Relaxed structures from a DFT study of an adatom of W on free-standing monolayer WS2 (2H) under 2% biaxial tension

They can include metastable forms and reference structures, such as a clean host or a free molecule. Learned potentials proposed many of the starting structures, and made any amorphous part.

A slab (S72W37), relaxed in rev-vdW-DF2:
109
Lattice="19.4202 0 0 -9.7101 16.8184 0 0 0 19" pbc="T T F"
S 0 2.118 7.636
S 3.293 1.848 7.826
S 16.127 1.848 7.826
S 6.496 1.903 7.799
S 9.71 1.906 7.789
S 12.924 1.903 7.799
S -1.646 4.679 7.841
S 1.646 4.679 7.841
S 4.874 4.702 7.844
S 8.103 4.728 7.84
S 11.318 4.728 7.839
S 14.546 4.702 7.844
S 0 7.446 7.848
S -1.619 10.239 7.836
S 1.619 10.239 7.836
S -3.215 13.042 7.823
S 0 13.038 7.794
S 3.215 13.042 7.823
S -4.784 15.858 7.834
S -1.59 15.867 7.768
S 1.59 15.867 7.768
S 4.784 15.858 7.834
S -3.247 7.468 7.859
S 3.247 7.468 7.859
S 6.501 7.521 7.887
S 9.71 7.544 7.905
S 12.92 7.521 7.886
S -4.864 10.265 7.882
S 4.864 10.265 7.882
S -6.445 13.059 7.92
S 6.445 13.059 7.92
S -7.887 15.776 7.854
S 7.888 15.776 7.855
S 8.143 10.359 7.967
S 11.277 10.359 7.967
S 9.71 13.238 8.144
W 0 0.058 8.859
W 6.551 0.011 9.336
W 9.71 0.009 9.324
W 12.869 0.011 9.336
W 1.653 2.766 9.344
W 17.768 2.766 9.344
W -1.59 14.001 9.348
W 1.59 14.001 9.348
W 4.886 2.817 9.376
W 8.106 2.831 9.36
W 11.314 2.831 9.36
W 14.534 2.817 9.376
W 0 5.575 9.394
W 3.247 5.601 9.406
W 6.486 5.629 9.41
W 9.71 5.64 9.416
W 12.934 5.629 9.41
W 16.173 5.601 9.406
W -4.847 8.4 9.431
W -1.614 8.383 9.404
W 1.614 8.383 9.404
W 4.847 8.4 9.431
W -3.208 11.191 9.402
W 0 11.186 9.377
W 3.208 11.191 9.402
W -4.77 13.986 9.417
W 4.77 13.986 9.417
W -6.336 16.817 9.432
W 6.336 16.817 9.432
W 8.096 8.449 9.476
W 11.324 8.449 9.475
W -6.44 11.203 9.475
W 6.44 11.203 9.475
W 9.71 11.304 9.567
W -7.867 14.048 9.637
W 7.867 14.047 9.637
S 0 1.569 10.742
S 3.279 1.885 10.935
S 6.513 1.876 10.91
S 9.71 1.871 10.9
S 12.907 1.876 10.909
S 16.141 1.885 10.935
S -1.619 4.611 10.929
S 1.619 4.611 10.929
S 8.1 4.673 10.95
S 11.321 4.673 10.95
S -3.148 13.064 10.947
S 0 13.069 10.913
S 3.148 13.064 10.947
S -4.662 15.895 10.931
S -1.569 15.884 10.891
S 1.569 15.884 10.891
S 4.662 15.895 10.931
S 4.872 4.669 10.952
S 14.548 4.669 10.951
S 0 7.436 10.956
S -3.222 7.453 10.972
S 3.222 7.453 10.972
S 6.465 7.475 10.992
S 9.71 7.483 11.01
S 12.955 7.476 10.992
S -4.798 10.251 10.989
S -1.596 10.255 10.951
S 1.595 10.255 10.951
S 4.798 10.251 10.99
W 9.71 15.835 10.974
S 8.071 10.307 11.059
S 11.349 10.307 11.059
S -6.275 12.998 11.066
S 6.275 12.998 11.066
S 9.71 13.288 11.184
S -7.426 15.721 11.364
S 7.426 15.721 11.364

A slab (S72W37, charge -1, net moment 1 μB), relaxed in rev-vdW-DF2:
109
Lattice="19.4202 0 0 -9.7101 16.8184 0 0 0 19" pbc="T T F"
S 0 2.172 7.607
S 3.282 1.839 7.844
S 16.138 1.84 7.843
S 6.49 1.898 7.818
S 9.71 1.901 7.809
S 12.93 1.898 7.818
S -1.648 4.704 7.844
S 1.648 4.703 7.844
S -3.216 13.043 7.843
S 0 13.041 7.812
S 3.216 13.043 7.843
S -1.595 15.867 7.789
S 1.594 15.867 7.789
S 4.871 4.699 7.859
S 8.101 4.722 7.858
S 11.319 4.722 7.858
S 14.549 4.699 7.858
S -3.247 7.476 7.871
S 0 7.463 7.855
S 3.247 7.476 7.871
S 6.499 7.518 7.904
S 9.71 7.541 7.924
S 12.922 7.519 7.904
S -1.618 10.246 7.851
S 1.618 10.246 7.851
S -4.862 10.266 7.901
S 4.862 10.266 7.901
S -6.437 13.053 7.935
S 6.437 13.052 7.934
S -7.919 15.771 7.902
S 7.919 15.77 7.9
S -4.797 15.853 7.86
S 4.796 15.853 7.859
S 8.135 10.354 7.989
S 11.286 10.354 7.989
S 9.71 13.223 8.158
W -0.001 0.138 8.906
W 9.71 0.007 9.343
W 1.632 2.794 9.341
W 17.788 2.794 9.34
W 6.545 0.008 9.357
W 12.876 0.008 9.356
W 4.876 2.813 9.389
W 8.103 2.825 9.378
W 11.318 2.825 9.378
W 14.544 2.813 9.389
W 0 5.595 9.398
W 3.245 5.61 9.417
W 6.483 5.625 9.426
W 9.71 5.636 9.433
W 12.937 5.625 9.425
W 16.175 5.61 9.417
W -4.843 8.399 9.447
W -1.613 8.39 9.417
W 1.613 8.39 9.417
W 4.843 8.399 9.447
W -3.206 11.19 9.42
W 0 11.189 9.393
W 3.206 11.19 9.42
W -4.772 13.978 9.44
W -1.589 14.001 9.367
W 1.589 14.001 9.367
W 4.772 13.978 9.44
W 8.093 8.444 9.493
W 11.327 8.445 9.493
W -6.429 11.204 9.499
W 6.429 11.204 9.499
W -6.354 16.8 9.455
W 6.354 16.8 9.454
W 9.71 11.293 9.588
W -7.855 14.002 9.664
W 7.855 14.002 9.663
S -0.001 1.641 10.767
S 3.254 1.888 10.937
S 6.503 1.874 10.926
S 9.71 1.868 10.917
S 12.917 1.874 10.925
S 16.166 1.888 10.936
S -1.615 4.628 10.935
S 1.614 4.628 10.936
S 0 13.069 10.932
W 9.71 15.812 10.941
S -1.573 15.883 10.91
S 1.573 15.883 10.91
S 4.672 15.89 10.95
S 4.865 4.666 10.963
S 8.097 4.669 10.965
S 11.323 4.669 10.965
S 14.555 4.665 10.962
S 0 7.446 10.967
S -3.218 7.456 10.985
S 3.218 7.456 10.985
S 6.462 7.471 11.007
S 9.71 7.479 11.025
S 12.958 7.471 11.007
S -4.791 10.245 11.008
S 4.791 10.246 11.008
S -1.593 10.257 10.967
S 1.593 10.257 10.967
S -3.145 13.062 10.967
S 3.145 13.063 10.967
S -4.671 15.89 10.951
S 8.067 10.298 11.077
S 11.354 10.298 11.077
S -6.259 12.985 11.105
S 6.259 12.986 11.104
S 9.71 13.247 11.176
S -7.435 15.695 11.393
S 7.435 15.695 11.392
